Relaxed structures: Fm-3m SrF2(111) on P42/nmc HfO2(001)

5 cells of SrF2(111) on 6 of HfO2(001), with [1-21] along [100]; the film is strained by +4.8% and +0.8% in the plane and −2.3% along its normal. The learned potential PET-MAD placed the film on the substrate, for up to three pairs of terminations. DFT then relaxed up to 6 Å on each side of the interface, with the rest of the substrate held and the rest of the film rigid, and the same atoms of each slab alone.

The interface (60 F, 42 Hf, 84 O and 30 Sr atoms), relaxed in r2SCAN+rVV10:
216
Lattice="-7.1284 0 0 -3.5642 -10.6927 0 0 0 50.4" pbc="T T F"
O -8.937 -10.685 6.781
O -5.373 -10.685 6.781
O -8.937 -7.121 6.781
O -5.373 -7.121 6.781
O -5.373 -3.557 6.781
O -1.809 -3.557 6.781
Hf -8.933 -8.903 7.725
Hf -5.369 -8.903 7.725
Hf -5.369 -5.339 7.725
Hf -1.805 -5.339 7.725
Hf -5.369 -1.775 7.725
Hf -1.805 -1.775 7.725
O -7.15 -8.902 8.659
O -3.586 -8.902 8.659
O -7.15 -5.337 8.659
O -3.586 -5.337 8.659
O -7.15 -1.773 8.659
O -3.586 -1.773 8.659
O -8.932 -10.686 9.39
O -5.367 -10.686 9.39
O -8.932 -7.122 9.39
O -5.367 -7.122 9.39
O -5.367 -3.558 9.39
O -1.803 -3.558 9.39
Hf -7.152 -7.128 10.363
Hf -3.588 -7.128 10.363
Hf -7.152 -3.563 10.363
Hf -3.588 -3.563 10.363
Hf -3.588 0.001 10.363
Hf -0.024 0.001 10.363
O -7.133 -8.91 11.362
O -3.569 -8.91 11.362
O -7.133 -5.346 11.362
O -3.569 -5.346 11.362
O -7.133 -1.781 11.362
O -3.569 -1.781 11.362
O -8.909 -7.128 11.96
O -5.345 -7.128 11.96
O -5.345 -3.564 11.96
O -1.78 -3.564 11.96
O -5.345 0 11.96
O -1.78 0 11.96
Hf -8.911 -8.911 12.973
Hf -5.346 -8.911 12.973
Hf -5.346 -5.346 12.973
Hf -1.782 -5.346 12.973
Hf -5.346 -1.782 12.973
Hf -1.782 -1.782 12.973
O -7.128 -8.911 14.012
O -3.564 -8.911 14.012
O -7.128 -5.346 14.012
O -3.564 -5.346 14.012
O -7.128 -1.782 14.012
O -3.564 -1.782 14.012
O -8.911 -7.128 14.511
O -5.346 -7.128 14.511
O -5.346 -3.564 14.511
O -1.782 -3.564 14.511
O -5.346 0 14.511
O -1.782 0 14.511
Hf -7.128 -7.128 15.549
Hf -3.564 -7.128 15.549
Hf -7.128 -3.564 15.549
Hf -3.564 -3.564 15.549
Hf -3.564 0 15.549
Hf 0 0 15.549
O -7.128 -8.911 16.588
O -3.564 -8.911 16.588
O -7.128 -5.346 16.588
O -3.564 -5.346 16.588
O -7.128 -1.782 16.588
O -3.564 -1.782 16.588
O -8.911 -7.128 17.087
O -5.346 -7.128 17.087
O -5.346 -3.564 17.087
O -1.782 -3.564 17.087
O -5.346 0 17.087
O -1.782 0 17.087
Hf -8.911 -8.911 18.126
Hf -5.346 -8.911 18.126
Hf -5.346 -5.346 18.126
Hf -1.782 -5.346 18.126
Hf -5.346 -1.782 18.126
Hf -1.782 -1.782 18.126
O -7.131 -8.893 19.11
O -7.127 -5.352 19.121
O -3.562 -1.736 19.123
O -3.555 -8.883 19.158
O -3.57 -5.337 19.158
O -7.138 -1.777 19.178
O -8.916 -7.082 19.741
O -5.337 -7.144 19.735
O -1.78 -3.58 19.693
O -5.339 -3.529 19.699
O -5.365 -0.011 19.712
O -5.328 -10.646 19.75
Hf -7.124 -7.116 20.713
Hf -3.567 -7.127 20.737
Hf -7.131 -3.552 20.709
Hf -3.552 -3.598 20.724
Hf -3.569 -0.03 20.706
Hf -7.123 -0.012 20.773
O -7.316 -8.916 21.593
O -6.864 -5.332 21.615
O -3.262 -1.804 21.62
O -3.466 -8.896 21.744
O -3.715 -5.359 21.734
O -7.264 -1.806 21.793
O -5.307 -3.414 22.339
O -5.334 -0.134 22.337
O -1.791 -3.736 22.38
O -5.336 -10.592 22.524
O -5.365 -7.232 22.506
O -8.871 -7.003 22.468
Hf -8.777 -8.94 23.153
Hf -5.417 -5.276 23.217
Hf -1.91 -1.855 23.287
Hf -5.568 -1.797 23.487
Hf -5.139 -8.902 23.559
Hf -1.918 -5.357 23.612
O -7.108 -8.951 24.223
O -3.679 -1.52 24.214
O -7.103 -5.267 24.253
O -3.239 -9.12 24.359
O -3.8 -5.566 24.384
O -7.335 -1.457 24.43
F -1.993 -3.466 24.918
F -5.426 -3.356 25.032
F -8.779 -6.48 25.609
F -5.154 -8.457 25.748
F -4.933 -0.019 26.351
Sr -3.681 -10.591 26.506
Sr -7.395 -4.266 26.509
Sr -7.466 -8.538 26.58
Sr -3.829 -6.514 26.632
Sr -3.843 -2.145 26.592
F -6.22 -6.302 27.313
F -2.404 -0.232 27.3
F -9.814 -8.476 27.437
F -2.742 -4.311 27.374
F -6.325 -2.23 27.374
F -3.763 -10.68 29.048
F -7.328 -8.576 29.031
F -7.399 -4.308 29.023
F -3.826 -6.425 29.092
F -3.82 -2.154 29.063
Sr -6.198 -6.413 29.834
Sr -2.633 -4.291 29.839
Sr -6.203 -2.139 29.822
Sr -2.599 -0.029 29.795
Sr -9.746 -8.583 29.864
F -5.01 -8.569 30.611
F -8.574 -6.43 30.611
F -5.01 -4.291 30.611
F -1.445 -2.153 30.611
F -5.01 -0.014 30.611
F -9.743 -8.567 32.299
F -6.179 -6.429 32.299
F -2.615 -4.29 32.299
F -6.179 -2.152 32.299
F -2.615 -0.013 32.299
Sr -5 -8.568 33.084
Sr -8.564 -6.429 33.084
Sr -5 -4.29 33.084
Sr -1.436 -2.152 33.084
Sr -5 -0.013 33.084
F -7.386 -8.569 33.868
F -3.822 -6.43 33.868
F -7.386 -4.291 33.868
F -3.822 -2.153 33.868
F -0.257 -0.014 33.868
F -4.991 -8.567 35.557
F -8.555 -6.429 35.557
F -4.991 -4.29 35.557
F -1.427 -2.152 35.557
F -4.991 -0.013 35.557
Sr -7.376 -8.568 36.341
Sr -3.812 -6.429 36.341
Sr -7.376 -4.29 36.341
Sr -3.812 -2.152 36.341
Sr -0.248 -0.013 36.341
F -9.762 -8.569 37.126
F -6.198 -6.43 37.126
F -2.634 -4.291 37.126
F -6.198 -2.153 37.126
F -2.634 -0.014 37.126
F -7.367 -8.567 38.815
F -3.803 -6.429 38.815
F -7.367 -4.29 38.815
F -3.803 -2.152 38.815
F -0.239 -0.013 38.815
Sr -9.757 -8.567 39.601
Sr -6.192 -6.429 39.601
Sr -2.628 -4.29 39.601
Sr -6.192 -2.152 39.601
Sr -2.628 -0.013 39.601
F -5.009 -8.567 40.393
F -8.574 -6.428 40.393
F -5.009 -4.29 40.393
F -1.445 -2.151 40.393
F -5.009 -0.013 40.393
F -9.722 -8.567 42.051
F -6.158 -6.428 42.051
F -2.594 -4.29 42.051
F -6.158 -2.151 42.051
F -2.594 -0.013 42.051
Sr -4.981 -8.568 42.839
Sr -8.545 -6.43 42.839
Sr -4.981 -4.291 42.839
Sr -1.417 -2.153 42.839
Sr -4.981 -0.014 42.839
F -7.35 -8.564 43.594
F -3.786 -6.426 43.594
F -7.35 -4.287 43.594
F -3.786 -2.148 43.594
F -0.222 -0.01 43.594

The strained slab of Fm-3m SrF2(111) alone (60 F and 30 Sr atoms), relaxed in r2SCAN+rVV10:
90
Lattice="-7.1284 0 0 -3.5642 -10.6927 0 0 0 32" pbc="T T F"
F -5.033 -8.572 7.114
F -8.598 -6.434 7.114
F -5.033 -4.295 7.114
F -1.469 -2.156 7.114
F -5.033 -0.018 7.114
Sr -7.405 -8.572 7.872
Sr -3.841 -6.433 7.872
Sr -7.405 -4.295 7.872
Sr -3.841 -2.156 7.872
Sr -0.277 -0.018 7.872
F -9.789 -8.572 8.663
F -6.225 -6.433 8.663
F -2.661 -4.295 8.663
F -6.225 -2.156 8.663
F -2.661 -0.017 8.663
F -7.376 -8.57 10.317
F -3.812 -6.432 10.317
F -7.376 -4.293 10.317
F -3.812 -2.155 10.317
F -0.248 -0.016 10.317
Sr -9.764 -8.569 11.116
Sr -6.199 -6.431 11.116
Sr -2.635 -4.292 11.116
Sr -6.199 -2.154 11.116
Sr -2.635 -0.015 11.116
F -5.021 -8.57 11.902
F -8.585 -6.431 11.902
F -5.021 -4.293 11.902
F -1.456 -2.154 11.902
F -5.021 -0.015 11.902
F -9.754 -8.568 13.59
F -6.19 -6.43 13.59
F -2.626 -4.291 13.59
F -6.19 -2.153 13.59
F -2.626 -0.014 13.59
Sr -5.011 -8.569 14.375
Sr -8.575 -6.43 14.375
Sr -5.011 -4.292 14.375
Sr -1.447 -2.153 14.375
Sr -5.011 -0.014 14.375
F -7.397 -8.57 15.16
F -3.833 -6.431 15.16
F -7.397 -4.293 15.16
F -3.833 -2.154 15.16
F -0.268 -0.015 15.16
F -5.002 -8.568 16.848
F -8.566 -6.43 16.848
F -5.002 -4.291 16.848
F -1.438 -2.153 16.848
F -5.002 -0.014 16.848
Sr -7.387 -8.569 17.633
Sr -3.823 -6.43 17.633
Sr -7.387 -4.292 17.633
Sr -3.823 -2.153 17.633
Sr -0.259 -0.014 17.633
F -9.773 -8.57 18.418
F -6.209 -6.431 18.418
F -2.644 -4.293 18.418
F -6.209 -2.154 18.418
F -2.644 -0.015 18.418
F -7.378 -8.568 20.106
F -3.814 -6.43 20.106
F -7.378 -4.291 20.106
F -3.814 -2.153 20.106
F -0.25 -0.014 20.106
Sr -9.767 -8.568 20.892
Sr -6.203 -6.43 20.892
Sr -2.639 -4.291 20.892
Sr -6.203 -2.153 20.892
Sr -2.639 -0.014 20.892
F -5.02 -8.568 21.684
F -8.585 -6.429 21.684
F -5.02 -4.291 21.684
F -1.456 -2.152 21.684
F -5.02 -0.014 21.684
F -9.733 -8.568 23.342
F -6.169 -6.429 23.342
F -2.605 -4.291 23.342
F -6.169 -2.152 23.342
F -2.605 -0.014 23.342
Sr -4.992 -8.569 24.13
Sr -8.556 -6.431 24.13
Sr -4.992 -4.292 24.13
Sr -1.428 -2.154 24.13
Sr -4.992 -0.015 24.13
F -7.361 -8.565 24.886
F -3.797 -6.427 24.886
F -7.361 -4.288 24.886
F -3.797 -2.15 24.886
F -0.233 -0.011 24.886
